Relaxed structures from a DFT study of these cases, among others:
- an antiparallel bilayer of HfSe2 on ZrSe2 in AbC AcB stacking; sites lettered from the bottom, anions in capitals, strained to a common lattice
- an antiparallel bilayer of HfSe2 on ZrSe2 in AbC BaC stacking; sites lettered from the bottom, anions in capitals, strained to a common lattice
- an antiparallel bilayer of HfSe2 on ZrSe2 midway between AbC AcB and AbC BaC stacking; sites lettered from the bottom, anions in capitals, strained to a common lattice
- an antiparallel bilayer of HfSe2 on ZrSe2 in AbC CbA stacking; sites lettered from the bottom, anions in capitals, strained to a common lattice
- an antiparallel bilayer of HfSe2 on ZrSe2 sliding from AbC AcB to AbC BaC stacking; sites lettered from the bottom, anions in capitals, strained to a common lattice
- an antiparallel bilayer of HfSe2 on ZrSe2 with its upper layer shifted 1/6 of the cell's long diagonal from AbC CbA stacking; sites lettered from the bottom, anions in capitals, strained to a common lattice
- an antiparallel bilayer of HfSe2 on ZrSe2 with its upper layer shifted 5/12 of the cell's long diagonal from AbC CbA stacking; sites lettered from the bottom, anions in capitals, strained to a common lattice
- an antiparallel bilayer of HfSe2 on ZrSe2 with its upper layer shifted 7/12 of the cell's long diagonal from AbC CbA stacking; sites lettered from the bottom, anions in capitals, strained to a common lattice

They can include metastable forms, forms that only their symmetry keeps from distorting, and reference structures, such as a clean host or a free molecule. Many lattices were held, and may come from another functional.

A free-standing sheet (1 Hf and 2 Se atoms), relaxed in r2SCAN+rVV10:
3
Lattice="3.2641 -1.8845 0 3.2641 1.8845 0 0 0 18" pbc="T T F"
Se 0 0 7.45
Hf 2.176 0 9
Se 4.352 0 10.55

A free-standing sheet (1 Hf, 4 Se and 1 Zr atoms), relaxed in r2SCAN+rVV10:
6
Lattice="3.2641 -1.8845 0 3.2641 1.8845 0 0 0 24" pbc="T T F"
Se 0 0 7.018
Zr 2.176 0 8.597
Se 4.352 0 10.174
Se 4.352 0 13.883
Hf 2.176 0 15.432
Se 0 0 16.982

A free-standing sheet (1 Hf, 4 Se and 1 Zr atoms), relaxed in r2SCAN+rVV10 with the layers' lateral shift held:
6
Lattice="3.2641 -1.8845 0 3.2641 1.8845 0 0 0 24" pbc="T T F"
Se 0.001 0 7.132
Zr 2.18 0 8.711
Se 4.348 0 10.289
Se 5.444 0 13.768
Hf 3.261 0 15.317
Se 1.087 0 16.867

A free-standing sheet (1 Hf, 4 Se and 1 Zr atoms), relaxed in r2SCAN+rVV10:
6
Lattice="3.2641 -1.8845 0 3.2641 1.8845 0 0 0 24" pbc="T T F"
Se 0 0 7.282
Zr 2.176 0 8.861
Se 4.352 0 10.44
Se 0 0 13.617
Hf 4.352 0 15.168
Se 2.176 0 16.717

A free-standing sheet (1 Hf, 4 Se and 1 Zr atoms), relaxed in r2SCAN+rVV10 with the layers' lateral shift held:
6
Lattice="3.2641 -1.8845 0 3.2641 1.8845 0 0 0 24" pbc="T T F"
Se 6.527 0 7.259
Zr 2.176 0 8.838
Se 4.354 0 10.417
Se 0.542 0 13.64
Hf 4.897 0 15.191
Se 2.721 0 16.74

A free-standing sheet (1 Hf, 4 Se and 1 Zr atoms), relaxed in r2SCAN+rVV10 with the layers' lateral shift held:
6
Lattice="3.2641 -1.8845 0 3.2641 1.8845 0 0 0 24" pbc="T T F"
Se 0 0 7.237
Zr 2.176 0 8.816
Se 4.352 0 10.395
Se 1.088 0 13.662
Hf 5.441 0 15.212
Se 3.264 0 16.762

A free-standing sheet (1 Hf, 4 Se and 1 Zr atoms), relaxed in r2SCAN+rVV10 with the layers' lateral shift held:
6
Lattice="3.2641 -1.8845 0 3.2641 1.8845 0 0 0 24" pbc="T T F"
Se 0 0 7.256
Zr 2.177 0 8.834
Se 4.351 0 10.413
Se 1.633 0 13.644
Hf 5.984 0 15.194
Se 3.807 0 16.744

A free-standing sheet (1 Hf, 4 Se and 1 Zr atoms), relaxed in r2SCAN+rVV10:
6
Lattice="3.2641 -1.8845 0 3.2641 1.8845 0 0 0 24" pbc="T T F"
Se 0 0 7.277
Zr 2.176 0 8.855
Se 4.352 0 10.435
Se 2.176 0 13.622
Hf 0 0 15.173
Se 4.352 0 16.723

A free-standing sheet (1 Hf, 4 Se and 1 Zr atoms), relaxed in r2SCAN+rVV10 with the layers' lateral shift held:
6
Lattice="3.2641 -1.8845 0 3.2641 1.8845 0 0 0 24" pbc="T T F"
Se -0.001 0 7.131
Zr 2.172 0 8.71
Se 4.356 0 10.288
Se 3.26 0 13.769
Hf 1.091 0 15.318
Se 5.441 0 16.869

A free-standing sheet (2 Se and 1 Zr atoms), relaxed in rev-vdW-DF2:
3
Lattice="3.2481 -1.8753 0 3.2481 1.8753 0 0 0 18" pbc="T T F"
Se 0 0 7.402
Zr 2.165 0 9
Se 4.331 0 10.598

A free-standing sheet (1 Hf and 2 Se atoms), relaxed in rev-vdW-DF2:
3
Lattice="3.2481 -1.8753 0 3.2481 1.8753 0 0 0 18" pbc="T T F"
Se 0 0 7.426
Hf 2.165 0 9
Se 4.331 0 10.574

A free-standing sheet (1 Hf, 4 Se and 1 Zr atoms), relaxed in rev-vdW-DF2:
6
Lattice="3.2481 -1.8753 0 3.2481 1.8753 0 0 0 24" pbc="T T F"
Se 0 0 7.029
Zr 2.165 0 8.629
Se 4.331 0 10.226
Se 4.331 0 13.821
Hf 2.165 0 15.395
Se 0 0 16.971

A free-standing sheet (1 Hf, 4 Se and 1 Zr atoms), relaxed in rev-vdW-DF2 with the layers' lateral shift held:
6
Lattice="3.2481 -1.8753 0 3.2481 1.8753 0 0 0 24" pbc="T T F"
Se 0 0 7.139
Zr 2.17 0 8.739
Se 4.326 0 10.337
Se 5.418 0 13.71
Hf 3.244 0 15.285
Se 1.082 0 16.86

A free-standing sheet (1 Hf, 4 Se and 1 Zr atoms), relaxed in rev-vdW-DF2:
6
Lattice="3.2481 -1.8753 0 3.2481 1.8753 0 0 0 24" pbc="T T F"
Se 0 0 7.283
Zr 2.165 0 8.883
Se 4.331 0 10.483
Se 0 0 13.564
Hf 4.331 0 15.141
Se 2.165 0 16.716

A free-standing sheet (1 Hf, 4 Se and 1 Zr atoms), relaxed in rev-vdW-DF2 with the layers' lateral shift held:
6
Lattice="3.2481 -1.8753 0 3.2481 1.8753 0 0 0 24" pbc="T T F"
Se 6.496 0 7.259
Zr 2.165 0 8.858
Se 4.332 0 10.458
Se 0.54 0 13.59
Hf 4.874 0 15.166
Se 2.707 0 16.741

A free-standing sheet (1 Hf, 4 Se and 1 Zr atoms), relaxed in rev-vdW-DF2 with the layers' lateral shift held:
6
Lattice="3.2481 -1.8753 0 3.2481 1.8753 0 0 0 24" pbc="T T F"
Se 0 0 7.237
Zr 2.166 0 8.836
Se 4.331 0 10.436
Se 1.082 0 13.611
Hf 5.414 0 15.188
Se 3.248 0 16.763

A free-standing sheet (1 Hf, 4 Se and 1 Zr atoms), relaxed in rev-vdW-DF2 with the layers' lateral shift held:
6
Lattice="3.2481 -1.8753 0 3.2481 1.8753 0 0 0 24" pbc="T T F"
Se 0 0 7.254
Zr 2.167 0 8.852
Se 4.329 0 10.453
Se 1.625 0 13.595
Hf 5.955 0 15.171
Se 3.789 0 16.746

A free-standing sheet (1 Hf, 4 Se and 1 Zr atoms), relaxed in rev-vdW-DF2:
6
Lattice="3.2481 -1.8753 0 3.2481 1.8753 0 0 0 24" pbc="T T F"
Se 0 0 7.276
Zr 2.165 0 8.874
Se 4.331 0 10.476
Se 2.165 0 13.572
Hf 0 0 15.148
Se 4.331 0 16.724

A free-standing sheet (1 Hf, 4 Se and 1 Zr atoms), relaxed in rev-vdW-DF2 with the layers' lateral shift held:
6
Lattice="3.2481 -1.8753 0 3.2481 1.8753 0 0 0 24" pbc="T T F"
Se 0 0 7.138
Zr 2.161 0 8.738
Se 4.336 0 10.336
Se 3.244 0 13.711
Hf 1.086 0 15.286
Se 5.414 0 16.862

A free-standing sheet (2 Se and 1 Zr atoms), relaxed in optB86b-vdW:
3
Lattice="3.2434 -1.8726 0 3.2434 1.8726 0 0 0 18" pbc="T T F"
Se 0 0 7.4
Zr 2.162 0 9
Se 4.325 0 10.6

A free-standing sheet (1 Hf and 2 Se atoms), relaxed in optB86b-vdW:
3
Lattice="3.2434 -1.8726 0 3.2434 1.8726 0 0 0 18" pbc="T T F"
Se 0 0 7.423
Hf 2.162 0 9
Se 4.325 0 10.577

A free-standing sheet (1 Hf, 4 Se and 1 Zr atoms), relaxed in optB86b-vdW:
6
Lattice="3.2434 -1.8726 0 3.2434 1.8726 0 0 0 24" pbc="T T F"
Se 0 0 7.023
Zr 2.162 0 8.626
Se 4.325 0 10.225
Se 4.325 0 13.822
Hf 2.162 0 15.398
Se 0 0 16.976

A free-standing sheet (1 Hf, 4 Se and 1 Zr atoms), relaxed in optB86b-vdW with the layers' lateral shift held:
6
Lattice="3.2434 -1.8726 0 3.2434 1.8726 0 0 0 24" pbc="T T F"
Se 0.001 0 7.133
Zr 2.166 0 8.735
Se 4.32 0 10.336
Se 5.41 0 13.712
Hf 3.239 0 15.289
Se 1.081 0 16.866

A free-standing sheet (1 Hf, 4 Se and 1 Zr atoms), relaxed in optB86b-vdW:
6
Lattice="3.2434 -1.8726 0 3.2434 1.8726 0 0 0 24" pbc="T T F"
Se 0 0 7.276
Zr 2.162 0 8.878
Se 4.325 0 10.48
Se 0 0 13.567
Hf 4.325 0 15.147
Se 2.162 0 16.723

A free-standing sheet (1 Hf, 4 Se and 1 Zr atoms), relaxed in optB86b-vdW with the layers' lateral shift held:
6
Lattice="3.2434 -1.8726 0 3.2434 1.8726 0 0 0 24" pbc="T T F"
Se 6.486 0 7.252
Zr 2.162 0 8.853
Se 4.326 0 10.455
Se 0.539 0 13.592
Hf 4.867 0 15.171
Se 2.703 0 16.748

A free-standing sheet (1 Hf, 4 Se and 1 Zr atoms), relaxed in optB86b-vdW with the layers' lateral shift held:
6
Lattice="3.2434 -1.8726 0 3.2434 1.8726 0 0 0 24" pbc="T T F"
Se 0 0 7.23
Zr 2.163 0 8.831
Se 4.324 0 10.433
Se 1.081 0 13.614
Hf 5.406 0 15.193
Se 3.243 0 16.77

A free-standing sheet (1 Hf, 4 Se and 1 Zr atoms), relaxed in optB86b-vdW with the layers' lateral shift held:
6
Lattice="3.2434 -1.8726 0 3.2434 1.8726 0 0 0 24" pbc="T T F"
Se 0 0 7.247
Zr 2.164 0 8.848
Se 4.323 0 10.45
Se 1.623 0 13.598
Hf 5.946 0 15.176
Se 3.783 0 16.753

A free-standing sheet (1 Hf, 4 Se and 1 Zr atoms), relaxed in optB86b-vdW:
6
Lattice="3.2434 -1.8726 0 3.2434 1.8726 0 0 0 24" pbc="T T F"
Se 0 0 7.269
Zr 2.162 0 8.869
Se 4.325 0 10.473
Se 2.162 0 13.575
Hf 0 0 15.154
Se 4.325 0 16.731

A free-standing sheet (1 Hf, 4 Se and 1 Zr atoms), relaxed in optB86b-vdW with the layers' lateral shift held:
6
Lattice="3.2434 -1.8726 0 3.2434 1.8726 0 0 0 24" pbc="T T F"
Se 0 0 7.132
Zr 2.158 0 8.734
Se 4.329 0 10.334
Se 3.239 0 13.713
Hf 1.085 0 15.29
Se 5.406 0 16.868

A free-standing sheet (2 Se and 1 Zr atoms), relaxed in LDA:
3
Lattice="3.1967 -1.8456 0 3.1967 1.8456 0 0 0 18" pbc="T T F"
Se 0 0 7.417
Zr 2.131 0 9
Se 4.262 0 10.583

A free-standing sheet (1 Hf, 4 Se and 1 Zr atoms), relaxed in LDA:
6
Lattice="3.1967 -1.8456 0 3.1967 1.8456 0 0 0 24" pbc="T T F"
Se 0 0 7.125
Zr 2.131 0 8.71
Se 4.262 0 10.292
Se 4.262 0 13.756
Hf 2.131 0 15.315
Se 0 0 16.874

A free-standing sheet (1 Hf, 4 Se and 1 Zr atoms), relaxed in LDA with the layers' lateral shift held:
6
Lattice="3.1967 -1.8456 0 3.1967 1.8456 0 0 0 24" pbc="T T F"
Se 0 0 7.234
Zr 2.134 0 8.818
Se 4.26 0 10.402
Se 5.331 0 13.646
Hf 3.194 0 15.206
Se 1.066 0 16.765

A free-standing sheet (1 Hf, 4 Se and 1 Zr atoms), relaxed in LDA:
6
Lattice="3.1967 -1.8456 0 3.1967 1.8456 0 0 0 24" pbc="T T F"
Se 0 0 7.382
Zr 2.131 0 8.966
Se 4.262 0 10.553
Se 0 0 13.495
Hf 4.262 0 15.059
Se 2.131 0 16.616

A free-standing sheet (1 Hf, 4 Se and 1 Zr atoms), relaxed in LDA with the layers' lateral shift held:
6
Lattice="3.1967 -1.8456 0 3.1967 1.8456 0 0 0 24" pbc="T T F"
Se 6.393 0 7.358
Zr 2.131 0 8.942
Se 4.263 0 10.529
Se 0.531 0 13.52
Hf 4.798 0 15.083
Se 2.663 0 16.641

A free-standing sheet (1 Hf, 4 Se and 1 Zr atoms), relaxed in LDA with the layers' lateral shift held:
6
Lattice="3.1967 -1.8456 0 3.1967 1.8456 0 0 0 24" pbc="T T F"
Se -0.001 0 7.337
Zr 2.132 0 8.92
Se 4.262 0 10.507
Se 1.065 0 13.542
Hf 5.329 0 15.104
Se 3.196 0 16.663

A free-standing sheet (1 Hf, 4 Se and 1 Zr atoms), relaxed in LDA with the layers' lateral shift held:
6
Lattice="3.1967 -1.8456 0 3.1967 1.8456 0 0 0 24" pbc="T T F"
Se 0 0 7.352
Zr 2.133 0 8.934
Se 4.261 0 10.522
Se 1.599 0 13.527
Hf 5.861 0 15.089
Se 3.729 0 16.648

A free-standing sheet (1 Hf, 4 Se and 1 Zr atoms), relaxed in LDA:
6
Lattice="3.1967 -1.8456 0 3.1967 1.8456 0 0 0 24" pbc="T T F"
Se 0 0 7.374
Zr 2.131 0 8.955
Se 4.262 0 10.545
Se 2.131 0 13.505
Hf 0 0 15.068
Se 4.262 0 16.627

A free-standing sheet (1 Hf, 4 Se and 1 Zr atoms), relaxed in LDA with the layers' lateral shift held:
6
Lattice="3.1967 -1.8456 0 3.1967 1.8456 0 0 0 24" pbc="T T F"
Se 0 0 7.232
Zr 2.128 0 8.816
Se 4.265 0 10.401
Se 3.194 0 13.648
Hf 1.068 0 15.208
Se 5.328 0 16.767

A free-standing sheet (1 Hf, 4 Se and 1 Zr atoms), relaxed in r2SCAN+rVV10 with the layers' lateral shift held:
6
Lattice="3.2641 -1.8845 0 3.2641 1.8845 0 0 0 24" pbc="T T F"
Se 3.264 1.882 7.195
Zr 2.176 -0.002 8.774
Se 4.352 0.004 10.352
Se 1.088 0.467 13.705
Hf 5.441 0.473 15.255
Se 3.264 0.473 16.805
